Relaxed surfaces of Ta12N10PdAu9 (Pm)

Miller indices refer to the conventional cell with roughly a = 5.1 Å, b = 2.9 Å, c = 28.4 Å, beta = 90.0°. A slab's termination, or an adsorbate's site, needn't be the most stable one. Unless it was free, the lattice is the bulk crystal's, which may come from another functional.

A (001) slab (9 Au, 10 N, 1 Pd and 12 Ta atoms), relaxed in RPBE with the first 16 atoms held:
32
Lattice="2.9671 0 0 0 5.142 0 0 0 41.3072" pbc="T T F"
Au 0 1.726 6.223
Au 1.484 4.269 6.244
Au 1.484 0.852 8.622
Pd 0 3.424 8.688
Ta 1.484 2.575 10.855
Ta 0 5.133 10.861
N 1.484 0.853 12.338
N 0 3.426 12.336
Ta 1.484 2.567 13.772
Ta 0 5.14 13.772
N 1.484 0.854 15.233
N 0 3.425 15.233
Ta 1.484 2.568 16.685
Ta 0 5.139 16.685
N 1.484 0.854 18.142
N 0 3.425 18.142
Ta 1.484 2.568 19.595
Ta 0 5.139 19.595
N 1.484 0.854 21.052
N 0 3.425 21.052
Ta 1.484 2.567 22.508
Ta 0 5.139 22.508
N 1.484 0.854 23.951
N 0 3.425 23.951
Ta 1.484 2.567 25.419
Ta 0 5.139 25.418
Au 1.484 0.855 27.692
Au 0 3.426 27.692
Au 0 1.719 30.131
Au 1.484 4.29 30.131
Au 0 0.004 32.623
Au 1.484 2.575 32.623

A (001) slab with H added as an adsorbate (36 Au, 1 H, 40 N, 4 Pd and 48 Ta atoms), relaxed in RPBE with the first 64 atoms held:
129
Lattice="5.9342 5.142 0 -5.9342 5.142 0 0 0 41.3072" pbc="T T F"
Au 0 1.726 6.223
Au -4.451 4.269 6.244
Au -1.484 4.269 6.244
Au 1.484 4.269 6.244
Au 4.451 4.269 6.244
Au -2.967 6.868 6.223
Au 0 6.868 6.223
Au 2.967 6.868 6.223
Au -4.451 5.994 8.622
Au -1.484 5.994 8.622
Au 1.484 5.994 8.622
Au 4.451 5.994 8.622
Pd -2.967 3.424 8.688
Pd 0 3.424 8.688
Pd 2.967 3.424 8.688
Pd 0 8.566 8.688
Ta -1.484 2.575 10.855
Ta 1.484 2.575 10.855
Ta -2.967 5.133 10.861
Ta 0 5.133 10.861
Ta 2.967 5.133 10.861
Ta -1.484 7.717 10.855
Ta 1.484 7.717 10.855
Ta 0 10.275 10.861
N -2.967 3.426 12.336
N 0 3.426 12.336
N 2.967 3.426 12.336
N -4.451 5.995 12.338
N -1.484 5.995 12.338
N 1.484 5.995 12.338
N 4.451 5.995 12.338
N 0 8.568 12.336
Ta -1.484 2.567 13.772
Ta 1.484 2.567 13.772
Ta -2.967 5.14 13.772
Ta 0 5.14 13.772
Ta 2.967 5.14 13.772
Ta -1.484 7.709 13.772
Ta 1.484 7.709 13.772
Ta 0 10.282 13.772
N -2.967 3.425 15.233
N 0 3.425 15.233
N 2.967 3.425 15.233
N -4.451 5.996 15.233
N -1.484 5.996 15.233
N 1.484 5.996 15.233
N 4.451 5.996 15.233
N 0 8.567 15.233
Ta -1.484 2.568 16.685
Ta 1.484 2.568 16.685
Ta -2.967 5.139 16.685
Ta 0 5.139 16.685
Ta 2.967 5.139 16.685
Ta -1.484 7.71 16.685
Ta 1.484 7.71 16.685
Ta 0 10.281 16.685
N -2.967 3.425 18.142
N 0 3.425 18.142
N 2.967 3.425 18.142
N -4.451 5.996 18.142
N -1.484 5.996 18.142
N 1.484 5.996 18.142
N 4.451 5.996 18.142
N 0 8.567 18.142
Ta -1.484 2.569 19.595
Ta 1.484 2.569 19.595
Ta -2.967 5.14 19.595
Ta 0 5.14 19.596
Ta 2.967 5.14 19.596
Ta -1.484 7.711 19.595
Ta 1.484 7.71 19.595
Ta 0 10.282 19.595
N -2.967 3.426 21.052
N 0 3.426 21.053
N 2.967 3.426 21.053
N -4.451 5.997 21.053
N -1.484 5.997 21.052
N 1.484 5.997 21.053
N 4.451 5.997 21.052
N 0 8.568 21.052
Ta -1.483 2.57 22.509
Ta 1.484 2.57 22.509
Ta -2.967 5.141 22.509
Ta 0 5.141 22.51
Ta 2.967 5.141 22.51
Ta -1.484 7.712 22.509
Ta 1.484 7.712 22.509
Ta 0 10.283 22.509
N -2.967 3.427 23.951
N 0 3.427 23.952
N 2.967 3.427 23.952
N -4.451 5.999 23.953
N -1.484 5.998 23.951
N 1.484 5.998 23.953
N 4.451 5.998 23.951
N 0 8.569 23.951
Ta -1.484 2.57 25.418
Ta 1.484 2.573 25.419
Ta -2.966 5.14 25.418
Ta 0 5.143 25.421
Ta 2.967 5.143 25.421
Ta 5.933 5.14 25.418
Ta -1.483 7.712 25.418
Ta 1.484 7.713 25.418
Au -2.964 3.426 27.69
Au -0.005 3.437 27.695
Au 2.972 3.437 27.695
Au -4.451 6.003 27.687
Au -1.482 5.999 27.694
Au 1.484 5.996 27.699
Au 4.449 5.999 27.694
Au -0.003 8.568 27.69
Au 0.004 1.73 30.124
Au -4.451 4.308 30.125
Au -1.49 4.314 30.15
Au 1.484 4.283 30.141
Au 4.457 4.314 30.15
Au -2.971 6.872 30.124
Au -0.001 6.881 30.125
Au 2.968 6.881 30.125
Au -1.493 2.597 32.6
Au 0.014 5.179 32.616
Au 2.953 5.179 32.616
Au -1.474 7.739 32.6
Au 1.484 7.728 32.613
Au 1.484 2.673 32.713
Au -2.905 5.139 32.687
Au 5.872 5.139 32.687
H -4.451 6.035 33.314

A (001) slab with H added as an adsorbate (36 Au, 1 H, 40 N, 4 Pd and 48 Ta atoms), relaxed in RPBE with the first 64 atoms held:
129
Lattice="5.9342 5.142 0 -5.9342 5.142 0 0 0 41.3072" pbc="T T F"
Au 0 1.726 6.223
Au -4.451 4.269 6.244
Au -1.484 4.269 6.244
Au 1.484 4.269 6.244
Au 4.451 4.269 6.244
Au -2.967 6.868 6.223
Au 0 6.868 6.223
Au 2.967 6.868 6.223
Au -4.451 5.994 8.622
Au -1.484 5.994 8.622
Au 1.484 5.994 8.622
Au 4.451 5.994 8.622
Pd -2.967 3.424 8.688
Pd 0 3.424 8.688
Pd 2.967 3.424 8.688
Pd 0 8.566 8.688
Ta -1.484 2.575 10.855
Ta 1.484 2.575 10.855
Ta -2.967 5.133 10.861
Ta 0 5.133 10.861
Ta 2.967 5.133 10.861
Ta -1.484 7.717 10.855
Ta 1.484 7.717 10.855
Ta 0 10.275 10.861
N -2.967 3.426 12.336
N 0 3.426 12.336
N 2.967 3.426 12.336
N -4.451 5.995 12.338
N -1.484 5.995 12.338
N 1.484 5.995 12.338
N 4.451 5.995 12.338
N 0 8.568 12.336
Ta -1.484 2.567 13.772
Ta 1.484 2.567 13.772
Ta -2.967 5.14 13.772
Ta 0 5.14 13.772
Ta 2.967 5.14 13.772
Ta -1.484 7.709 13.772
Ta 1.484 7.709 13.772
Ta 0 10.282 13.772
N -2.967 3.425 15.233
N 0 3.425 15.233
N 2.967 3.425 15.233
N -4.451 5.996 15.233
N -1.484 5.996 15.233
N 1.484 5.996 15.233
N 4.451 5.996 15.233
N 0 8.567 15.233
Ta -1.484 2.568 16.685
Ta 1.484 2.568 16.685
Ta -2.967 5.139 16.685
Ta 0 5.139 16.685
Ta 2.967 5.139 16.685
Ta -1.484 7.71 16.685
Ta 1.484 7.71 16.685
Ta 0 10.281 16.685
N -2.967 3.425 18.142
N 0 3.425 18.142
N 2.967 3.425 18.142
N -4.451 5.996 18.142
N -1.484 5.996 18.142
N 1.484 5.996 18.142
N 4.451 5.996 18.142
N 0 8.567 18.142
Ta -1.484 2.569 19.595
Ta 1.484 2.569 19.595
Ta -2.967 5.14 19.595
Ta 0 5.139 19.595
Ta 2.967 5.139 19.595
Ta -1.484 7.711 19.595
Ta 1.484 7.711 19.595
Ta 0 10.282 19.595
N -2.967 3.426 21.052
N 0 3.426 21.052
N 2.967 3.426 21.052
N -4.451 5.997 21.052
N -1.484 5.997 21.052
N 1.484 5.997 21.052
N 4.451 5.997 21.052
N 0 8.568 21.052
Ta -1.483 2.569 22.508
Ta 1.484 2.569 22.509
Ta -2.967 5.14 22.508
Ta 0 5.14 22.508
Ta 2.967 5.14 22.508
Ta -1.484 7.711 22.508
Ta 1.484 7.711 22.508
Ta 0 10.282 22.508
N 1.484 5.998 23.95
N -2.967 3.427 23.951
N 0 3.426 23.951
N 2.967 3.426 23.951
N -4.451 5.998 23.951
N -1.484 5.997 23.951
N 4.451 5.997 23.951
N 0 8.569 23.951
Ta -0.001 0 25.417
Ta -1.483 2.568 25.419
Ta 1.484 2.571 25.419
Ta -2.967 5.142 25.417
Ta 0 5.141 25.417
Ta 2.967 5.141 25.417
Ta -1.484 7.71 25.419
Ta 1.484 7.71 25.415
Au -2.96 3.424 27.686
Au -0.003 3.425 27.695
Au 2.97 3.425 27.695
Au -4.451 6.007 27.687
Au -1.482 5.999 27.692
Au 1.484 5.999 27.69
Au 4.449 5.999 27.692
Au -0.007 8.566 27.686
Au 0.004 1.709 30.141
Au -4.451 4.288 30.094
Au -1.496 4.295 30.135
Au 1.484 4.289 30.107
Au 4.463 4.295 30.135
Au -2.971 6.851 30.141
Au 0.005 6.869 30.139
Au 2.962 6.869 30.139
Au -1.453 2.563 32.604
Au 1.484 2.611 32.618
Au 0.006 5.149 32.603
Au 2.961 5.149 32.603
Au -1.514 7.705 32.604
Au -2.919 5.161 32.692
Au 5.886 5.161 32.692
Au 1.484 7.66 32.701
H -4.451 4.284 33.366

A (001) slab with H added as an adsorbate (36 Au, 1 H, 40 N, 4 Pd and 48 Ta atoms), relaxed in RPBE with the first 64 atoms held:
129
Lattice="5.9342 5.142 0 -5.9342 5.142 0 0 0 41.3072" pbc="T T F"
Au 0 1.726 6.223
Au -4.451 4.269 6.244
Au -1.484 4.269 6.244
Au 1.484 4.269 6.244
Au 4.451 4.269 6.244
Au -2.967 6.868 6.223
Au 0 6.868 6.223
Au 2.967 6.868 6.223
Au -4.451 5.994 8.622
Au -1.484 5.994 8.622
Au 1.484 5.994 8.622
Au 4.451 5.994 8.622
Pd -2.967 3.424 8.688
Pd 0 3.424 8.688
Pd 2.967 3.424 8.688
Pd 0 8.566 8.688
Ta -1.484 2.575 10.855
Ta 1.484 2.575 10.855
Ta -2.967 5.133 10.861
Ta 0 5.133 10.861
Ta 2.967 5.133 10.861
Ta -1.484 7.717 10.855
Ta 1.484 7.717 10.855
Ta 0 10.275 10.861
N -2.967 3.426 12.336
N 0 3.426 12.336
N 2.967 3.426 12.336
N -4.451 5.995 12.338
N -1.484 5.995 12.338
N 1.484 5.995 12.338
N 4.451 5.995 12.338
N 0 8.568 12.336
Ta -1.484 2.567 13.772
Ta 1.484 2.567 13.772
Ta -2.967 5.14 13.772
Ta 0 5.14 13.772
Ta 2.967 5.14 13.772
Ta -1.484 7.709 13.772
Ta 1.484 7.709 13.772
Ta 0 10.282 13.772
N -2.967 3.425 15.233
N 0 3.425 15.233
N 2.967 3.425 15.233
N -4.451 5.996 15.233
N -1.484 5.996 15.233
N 1.484 5.996 15.233
N 4.451 5.996 15.233
N 0 8.567 15.233
Ta -1.484 2.568 16.685
Ta 1.484 2.568 16.685
Ta -2.967 5.139 16.685
Ta 0 5.139 16.685
Ta 2.967 5.139 16.685
Ta -1.484 7.71 16.685
Ta 1.484 7.71 16.685
Ta 0 10.281 16.685
N -2.967 3.425 18.142
N 0 3.425 18.142
N 2.967 3.425 18.142
N -4.451 5.996 18.142
N -1.484 5.996 18.142
N 1.484 5.996 18.142
N 4.451 5.996 18.142
N 0 8.567 18.142
Ta -1.484 2.568 19.595
Ta 1.484 2.568 19.595
Ta -2.967 5.139 19.595
Ta 0 5.139 19.595
Ta 2.967 5.139 19.595
Ta -1.484 7.71 19.595
Ta 1.484 7.71 19.595
Ta 0 10.281 19.595
N -2.967 3.425 21.051
N 0 3.425 21.051
N 2.967 3.425 21.051
N -4.451 5.996 21.051
N -1.484 5.996 21.051
N 1.484 5.996 21.051
N 4.451 5.996 21.051
N 0 8.567 21.051
Ta -1.484 2.568 22.508
Ta 1.484 2.568 22.507
Ta -2.967 5.139 22.509
Ta 0 5.139 22.507
Ta 2.967 5.139 22.507
Ta -1.483 7.71 22.508
Ta 1.484 7.71 22.508
Ta 0 10.281 22.509
N 0.001 3.425 23.948
N 2.966 3.425 23.948
N -4.451 5.998 23.95
N -1.484 5.996 23.95
N 1.484 5.995 23.948
N 4.451 5.996 23.95
N -2.967 3.425 23.951
N -0.001 8.567 23.951
Ta -1.483 2.568 25.417
Ta 1.484 2.571 25.419
Ta -2.967 5.139 25.419
Ta 0 5.139 25.414
Ta 2.967 5.139 25.414
Ta -1.484 7.71 25.417
Ta 1.484 7.709 25.415
Ta 0 10.281 25.419
Au -2.967 3.43 27.688
Au -0.003 3.429 27.695
Au 2.97 3.429 27.695
Au -4.451 5.999 27.699
Au -1.491 5.999 27.691
Au 1.484 5.99 27.689
Au 4.458 5.999 27.691
Au 0 8.572 27.688
Au -4.451 4.301 30.123
Au -1.484 4.31 30.126
Au 4.451 4.31 30.126
Au 0.001 6.861 30.109
Au 2.967 6.861 30.109
Au 0.015 1.741 30.163
Au 1.484 4.281 30.165
Au -2.982 6.883 30.163
Au -1.509 2.59 32.588
Au -2.966 5.125 32.604
Au -0.016 5.193 32.608
Au 2.983 5.193 32.608
Au -1.458 7.732 32.588
Au 1.484 7.723 32.622
Au -0.002 10.267 32.604
Au 1.484 2.595 32.692
H 1.484 2.592 34.288

A (001) slab with OH added as an adsorbate (36 Au, 1 H, 40 N, 1 O, 4 Pd and 48 Ta atoms), relaxed in RPBE with the first 64 atoms held:
130
Lattice="5.9342 5.142 0 -5.9342 5.142 0 0 0 41.3072" pbc="T T F"
Au 0 1.726 6.223
Au -4.451 4.269 6.244
Au -1.484 4.269 6.244
Au 1.484 4.269 6.244
Au 4.451 4.269 6.244
Au -2.967 6.868 6.223
Au 0 6.868 6.223
Au 2.967 6.868 6.223
Au -4.451 5.994 8.622
Au -1.484 5.994 8.622
Au 1.484 5.994 8.622
Au 4.451 5.994 8.622
Pd -2.967 3.424 8.688
Pd 0 3.424 8.688
Pd 2.967 3.424 8.688
Pd 0 8.566 8.688
Ta -1.484 2.575 10.855
Ta 1.484 2.575 10.855
Ta -2.967 5.133 10.861
Ta 0 5.133 10.861
Ta 2.967 5.133 10.861
Ta -1.484 7.717 10.855
Ta 1.484 7.717 10.855
Ta 0 10.275 10.861
N -2.967 3.426 12.336
N 0 3.426 12.336
N 2.967 3.426 12.336
N -4.451 5.995 12.338
N -1.484 5.995 12.338
N 1.484 5.995 12.338
N 4.451 5.995 12.338
N 0 8.568 12.336
Ta -1.484 2.567 13.772
Ta 1.484 2.567 13.772
Ta -2.967 5.14 13.772
Ta 0 5.14 13.772
Ta 2.967 5.14 13.772
Ta -1.484 7.709 13.772
Ta 1.484 7.709 13.772
Ta 0 10.282 13.772
N -2.967 3.425 15.233
N 0 3.425 15.233
N 2.967 3.425 15.233
N -4.451 5.996 15.233
N -1.484 5.996 15.233
N 1.484 5.996 15.233
N 4.451 5.996 15.233
N 0 8.567 15.233
Ta -1.484 2.568 16.685
Ta 1.484 2.568 16.685
Ta -2.967 5.139 16.685
Ta 0 5.139 16.685
Ta 2.967 5.139 16.685
Ta -1.484 7.71 16.685
Ta 1.484 7.71 16.685
Ta 0 10.281 16.685
N -2.967 3.425 18.142
N 0 3.425 18.142
N 2.967 3.425 18.142
N -4.451 5.996 18.142
N -1.484 5.996 18.142
N 1.484 5.996 18.142
N 4.451 5.996 18.142
N 0 8.567 18.142
Ta -1.484 2.568 19.595
Ta 1.484 2.568 19.595
Ta -2.967 5.139 19.596
Ta 0 5.139 19.596
Ta 2.967 5.139 19.596
Ta -1.484 7.71 19.596
Ta 1.484 7.71 19.596
Ta 0 10.281 19.595
N -2.967 3.425 21.051
N 0 3.425 21.051
N 2.967 3.425 21.051
N -4.451 5.996 21.051
N -1.483 5.996 21.051
N 1.484 5.996 21.051
N 4.451 5.996 21.051
N 0 8.567 21.051
Ta -1.484 2.568 22.508
Ta 1.484 2.568 22.508
Ta -2.967 5.139 22.509
Ta 0 5.139 22.509
Ta 2.967 5.139 22.509
Ta -1.483 7.71 22.509
Ta 1.483 7.71 22.509
Ta 0 10.281 22.508
N -2.967 3.425 23.95
N 0 3.425 23.948
N 2.967 3.425 23.95
N -4.451 5.996 23.949
N -1.483 5.995 23.95
N 1.483 5.995 23.95
N 4.451 5.996 23.949
N 0 8.566 23.951
Ta -1.482 2.569 25.418
Ta 1.482 2.569 25.418
Ta -5.934 5.141 25.415
Ta -2.967 5.14 25.418
Ta 0 5.139 25.421
Ta 2.967 5.14 25.418
Ta -1.485 7.708 25.419
Ta 1.485 7.708 25.419
Au -2.963 3.425 27.688
Au 0 3.429 27.704
Au 2.963 3.425 27.689
Au -4.452 6.001 27.688
Au -1.491 5.997 27.701
Au 1.491 5.997 27.701
Au 4.452 6.001 27.688
Au 0 8.555 27.684
Au -4.449 4.298 30.08
Au 4.45 4.298 30.08
Au 0 6.833 30.138
Au -2.962 6.86 30.141
Au 2.962 6.86 30.141
Au 0 1.736 30.18
Au -1.456 4.266 30.169
Au 1.457 4.266 30.169
Au 0 0.029 32.581
Au -2.93 5.069 32.56
Au 2.932 5.069 32.561
Au -1.429 7.82 32.619
Au 1.43 7.821 32.619
Au -1.716 2.413 32.652
Au 1.716 2.412 32.653
Au 0.001 5.421 32.706
O 0.001 3.427 33.9
H 0.002 3.432 34.875

A (001) slab with OH added as an adsorbate (36 Au, 1 H, 40 N, 1 O, 4 Pd and 48 Ta atoms), relaxed in RPBE with the first 64 atoms held:
130
Lattice="5.9342 5.142 0 -5.9342 5.142 0 0 0 41.3072" pbc="T T F"
Au 0 0.007 6.174
Au -1.484 2.578 6.175
Au 1.484 2.578 6.175
Au -2.967 5.149 6.174
Au 0 5.149 6.174
Au 2.967 5.149 6.174
Au -1.484 7.72 6.175
Au 1.484 7.72 6.175
Au 0 1.721 8.671
Au -4.451 4.292 8.671
Au -1.484 4.292 8.671
Au 1.484 4.292 8.671
Au 4.451 4.292 8.671
Au -2.967 6.863 8.671
Au 0 6.863 8.671
Au 2.967 6.863 8.671
Au -2.967 3.428 11.112
Au 0 3.428 11.112
Au 2.967 3.428 11.112
Au -4.451 6 11.111
Au -1.484 6 11.111
Au 1.484 6 11.111
Au 4.451 6 11.111
Au 0 8.57 11.112
Ta -1.484 2.569 13.39
Ta 1.484 2.569 13.39
Ta -2.967 5.14 13.389
Ta 0 5.14 13.389
Ta 2.967 5.14 13.389
Ta -1.484 7.711 13.39
Ta 1.484 7.711 13.39
Ta 0 10.282 13.389
N -2.967 3.426 14.858
N 0 3.426 14.858
N 2.967 3.426 14.858
N -4.451 5.997 14.857
N -1.484 5.997 14.857
N 1.484 5.997 14.857
N 4.451 5.997 14.857
N 0 8.568 14.858
Ta -1.484 2.569 16.299
Ta 1.484 2.569 16.299
Ta -2.967 5.139 16.299
Ta 0 5.139 16.299
Ta 2.967 5.139 16.299
Ta -1.484 7.711 16.299
Ta 1.484 7.711 16.299
Ta 0 10.281 16.299
N -2.967 3.425 17.756
N 0 3.425 17.756
N 2.967 3.425 17.756
N -4.451 5.996 17.756
N -1.484 5.996 17.756
N 1.484 5.996 17.756
N 4.451 5.996 17.756
N 0 8.567 17.756
Ta -1.484 2.568 19.212
Ta 1.484 2.568 19.212
Ta -2.967 5.139 19.212
Ta 0 5.139 19.212
Ta 2.967 5.139 19.212
Ta -1.484 7.71 19.212
Ta 1.484 7.71 19.212
Ta 0 10.281 19.212
N -2.967 3.425 20.666
N 0 3.425 20.666
N 2.967 3.425 20.666
N -4.451 5.996 20.666
N -1.484 5.996 20.666
N 1.484 5.996 20.666
N 4.451 5.996 20.666
N 0 8.567 20.666
Ta -1.484 2.568 22.122
Ta 1.484 2.568 22.122
Ta -2.967 5.139 22.122
Ta 0 5.139 22.122
Ta 2.967 5.139 22.122
Ta -1.484 7.71 22.122
Ta 1.484 7.71 22.122
Ta 0 10.281 22.122
N -2.967 3.425 23.575
N 0 3.425 23.575
N 2.967 3.425 23.575
N -4.451 5.996 23.574
N -1.484 5.996 23.575
N 1.484 5.996 23.575
N 4.451 5.996 23.574
N 0 8.567 23.575
Ta -1.484 2.567 25.035
Ta 1.484 2.567 25.035
Ta -2.967 5.14 25.035
Ta 0 5.14 25.035
Ta 2.967 5.14 25.035
Ta -1.483 7.709 25.035
Ta 1.483 7.709 25.035
Ta 0 10.283 25.035
N -2.967 3.427 26.473
N 0 3.425 26.472
N 2.967 3.427 26.473
N -4.45 5.996 26.469
N -1.484 5.995 26.472
N 1.485 5.995 26.472
N 4.45 5.996 26.469
N 0 8.569 26.47
Ta -2.973 5.132 27.946
Ta 0 5.127 27.942
Ta 2.974 5.132 27.946
Ta -1.485 2.573 27.953
Ta 1.485 2.573 27.953
Ta -1.482 7.724 27.951
Ta 1.482 7.724 27.951
Ta 0 10.278 27.951
Pd -2.983 3.434 30.127
Pd 0 3.404 30.13
Pd 2.983 3.434 30.127
Pd 0 8.58 30.142
Au -4.467 5.989 30.211
Au -1.486 6.005 30.162
Au 1.487 6.005 30.162
Au 4.468 5.988 30.211
Au -4.265 4.154 32.61
Au 4.266 4.154 32.61
Au -1.449 4.353 32.56
Au 1.449 4.353 32.56
Au -3.005 6.811 32.558
Au 3.006 6.811 32.559
Au 0 6.903 32.568
Au 0.001 1.947 32.662
O 0.001 0.008 34
H 0.001 10.281 34.975

A (001) slab with OH added as an adsorbate (36 Au, 1 H, 40 N, 1 O, 4 Pd and 48 Ta atoms), relaxed in RPBE with the first 64 atoms held:
130
Lattice="5.9342 5.142 0 -5.9342 5.142 0 0 0 41.3072" pbc="T T F"
Au 0 0.007 6.174
Au -1.484 2.578 6.175
Au 1.484 2.578 6.175
Au -2.967 5.149 6.174
Au 0 5.149 6.174
Au 2.967 5.149 6.174
Au -1.484 7.72 6.175
Au 1.484 7.72 6.175
Au 0 1.721 8.671
Au -4.451 4.292 8.671
Au -1.484 4.292 8.671
Au 1.484 4.292 8.671
Au 4.451 4.292 8.671
Au -2.967 6.863 8.671
Au 0 6.863 8.671
Au 2.967 6.863 8.671
Au -2.967 3.428 11.112
Au 0 3.428 11.112
Au 2.967 3.428 11.112
Au -4.451 6 11.111
Au -1.484 6 11.111
Au 1.484 6 11.111
Au 4.451 6 11.111
Au 0 8.57 11.112
Ta -1.484 2.569 13.39
Ta 1.484 2.569 13.39
Ta -2.967 5.14 13.389
Ta 0 5.14 13.389
Ta 2.967 5.14 13.389
Ta -1.484 7.711 13.39
Ta 1.484 7.711 13.39
Ta 0 10.282 13.389
N -2.967 3.426 14.858
N 0 3.426 14.858
N 2.967 3.426 14.858
N -4.451 5.997 14.857
N -1.484 5.997 14.857
N 1.484 5.997 14.857
N 4.451 5.997 14.857
N 0 8.568 14.858
Ta -1.484 2.569 16.299
Ta 1.484 2.569 16.299
Ta -2.967 5.139 16.299
Ta 0 5.139 16.299
Ta 2.967 5.139 16.299
Ta -1.484 7.711 16.299
Ta 1.484 7.711 16.299
Ta 0 10.281 16.299
N -2.967 3.425 17.756
N 0 3.425 17.756
N 2.967 3.425 17.756
N -4.451 5.996 17.756
N -1.484 5.996 17.756
N 1.484 5.996 17.756
N 4.451 5.996 17.756
N 0 8.567 17.756
Ta -1.484 2.568 19.212
Ta 1.484 2.568 19.212
Ta -2.967 5.139 19.212
Ta 0 5.139 19.212
Ta 2.967 5.139 19.212
Ta -1.484 7.71 19.212
Ta 1.484 7.71 19.212
Ta 0 10.281 19.212
N -2.967 3.425 20.666
N 0 3.425 20.666
N 2.967 3.425 20.666
N -4.451 5.996 20.666
N -1.484 5.996 20.666
N 1.483 5.996 20.666
N 4.451 5.996 20.666
N 0 8.567 20.666
Ta -1.484 2.568 22.122
Ta 1.484 2.568 22.122
Ta -2.967 5.139 22.122
Ta 0 5.139 22.122
Ta 2.967 5.139 22.122
Ta -1.484 7.71 22.122
Ta 1.484 7.71 22.122
Ta 0 10.281 22.122
N -2.967 3.425 23.575
N 0 3.425 23.575
N 2.967 3.425 23.575
N -4.451 5.996 23.575
N -1.484 5.996 23.575
N 1.484 5.996 23.575
N 4.45 5.996 23.575
N 0 8.567 23.575
Ta -1.483 2.567 25.035
Ta 1.484 2.567 25.035
Ta -2.967 5.14 25.035
Ta 0 5.14 25.035
Ta 2.967 5.14 25.036
Ta -1.484 7.709 25.035
Ta 1.483 7.709 25.035
Ta 0 10.282 25.035
N -2.967 3.425 26.472
N 0.001 3.426 26.472
N 2.967 3.427 26.47
N -4.452 5.995 26.472
N -1.483 5.995 26.472
N 1.483 5.995 26.471
N 4.451 5.995 26.471
N -0.001 8.568 26.472
Ta -2.967 5.128 27.943
Ta 0.004 5.129 27.945
Ta -0.004 10.271 27.945
Ta -1.479 2.574 27.95
Ta 1.484 2.582 27.955
Ta 2.967 5.133 27.951
Ta -1.484 7.724 27.955
Ta 1.479 7.716 27.95
Pd -2.967 3.426 30.106
Pd 0.039 3.442 30.142
Pd 2.967 3.424 30.144
Pd -0.039 8.584 30.142
Au -4.458 5.997 30.168
Au -1.476 5.997 30.168
Au 1.492 5.983 30.196
Au 4.443 5.983 30.196
Au -2.967 6.792 32.549
Au 2.967 6.95 32.534
Au -0.023 1.689 32.57
Au -4.456 4.275 32.56
Au -1.478 4.275 32.56
Au 0.023 6.831 32.57
Au 1.4 4.206 32.663
Au 4.534 4.206 32.663
O 2.967 4.441 34.371
H 2.967 3.617 34.891

A (001) slab with OH added as an adsorbate (36 Au, 1 H, 40 N, 1 O, 4 Pd and 48 Ta atoms), relaxed in RPBE with the first 64 atoms held:
130
Lattice="5.9342 5.142 0 -5.9342 5.142 0 0 0 41.3072" pbc="T T F"
Au 0 1.726 6.223
Au -4.451 4.269 6.244
Au -1.484 4.269 6.244
Au 1.484 4.269 6.244
Au 4.451 4.269 6.244
Au -2.967 6.868 6.223
Au 0 6.868 6.223
Au 2.967 6.868 6.223
Au -4.451 5.994 8.622
Au -1.484 5.994 8.622
Au 1.484 5.994 8.622
Au 4.451 5.994 8.622
Pd -2.967 3.424 8.688
Pd 0 3.424 8.688
Pd 2.967 3.424 8.688
Pd 0 8.566 8.688
Ta -1.484 2.575 10.855
Ta 1.484 2.575 10.855
Ta -2.967 5.133 10.861
Ta 0 5.133 10.861
Ta 2.967 5.133 10.861
Ta -1.484 7.717 10.855
Ta 1.484 7.717 10.855
Ta 0 10.275 10.861
N -2.967 3.426 12.336
N 0 3.426 12.336
N 2.967 3.426 12.336
N -4.451 5.995 12.338
N -1.484 5.995 12.338
N 1.484 5.995 12.338
N 4.451 5.995 12.338
N 0 8.568 12.336
Ta -1.484 2.567 13.772
Ta 1.484 2.567 13.772
Ta -2.967 5.14 13.772
Ta 0 5.14 13.772
Ta 2.967 5.14 13.772
Ta -1.484 7.709 13.772
Ta 1.484 7.709 13.772
Ta 0 10.282 13.772
N -2.967 3.425 15.233
N 0 3.425 15.233
N 2.967 3.425 15.233
N -4.451 5.996 15.233
N -1.484 5.996 15.233
N 1.484 5.996 15.233
N 4.451 5.996 15.233
N 0 8.567 15.233
Ta -1.484 2.568 16.685
Ta 1.484 2.568 16.685
Ta -2.967 5.139 16.685
Ta 0 5.139 16.685
Ta 2.967 5.139 16.685
Ta -1.484 7.71 16.685
Ta 1.484 7.71 16.685
Ta 0 10.281 16.685
N -2.967 3.425 18.142
N 0 3.425 18.142
N 2.967 3.425 18.142
N -4.451 5.996 18.142
N -1.484 5.996 18.142
N 1.484 5.996 18.142
N 4.451 5.996 18.142
N 0 8.567 18.142
Ta -1.484 2.568 19.596
Ta 1.484 2.568 19.595
Ta -2.967 5.139 19.596
Ta 0 5.139 19.596
Ta 2.967 5.139 19.596
Ta -1.484 7.71 19.596
Ta 1.484 7.71 19.596
Ta 0 10.281 19.596
N -2.967 3.425 21.051
N 0 3.425 21.051
N 2.967 3.425 21.051
N -4.451 5.996 21.051
N -1.484 5.996 21.051
N 1.484 5.996 21.051
N 4.451 5.996 21.051
N 0 8.567 21.051
Ta -1.484 2.567 22.509
Ta 1.484 2.568 22.508
Ta -2.967 5.139 22.509
Ta 0 5.139 22.509
Ta 2.967 5.139 22.509
Ta -1.483 7.709 22.509
Ta 1.484 7.71 22.509
Ta 0 10.281 22.509
N 0.001 3.425 23.948
N 2.966 3.425 23.948
N -4.451 5.997 23.948
N 1.484 5.994 23.95
N -2.967 3.424 23.951
N -1.483 5.995 23.95
N 4.451 5.995 23.95
N 0 8.566 23.951
Ta -1.481 2.568 25.418
Ta 1.484 2.569 25.421
Ta -5.932 5.14 25.42
Ta -2.969 5.14 25.42
Ta -0.001 5.137 25.417
Ta 2.968 5.137 25.417
Ta -1.486 7.71 25.418
Ta 1.484 7.707 25.416
Au -2.967 3.428 27.683
Au 0 3.426 27.699
Au 2.967 3.426 27.699
Au -4.451 6.003 27.703
Au -1.494 6.002 27.695
Au 1.484 5.982 27.693
Au 4.461 6.002 27.695
Au 0 8.57 27.683
Au -4.451 4.29 30.116
Au -1.482 4.298 30.114
Au 4.45 4.298 30.114
Au 0.001 6.855 30.101
Au 2.966 6.855 30.101
Au 0.023 1.736 30.189
Au 1.484 4.26 30.186
Au -2.99 6.878 30.189
Au -1.515 2.572 32.583
Au -2.968 5.095 32.578
Au -0.026 5.186 32.588
Au 2.993 5.186 32.588
Au -1.452 7.714 32.583
Au 1.484 7.7 32.627
Au 0.001 10.237 32.578
Au 1.484 2.609 32.719
O 1.484 2.389 34.807
H 1.484 3.289 35.178
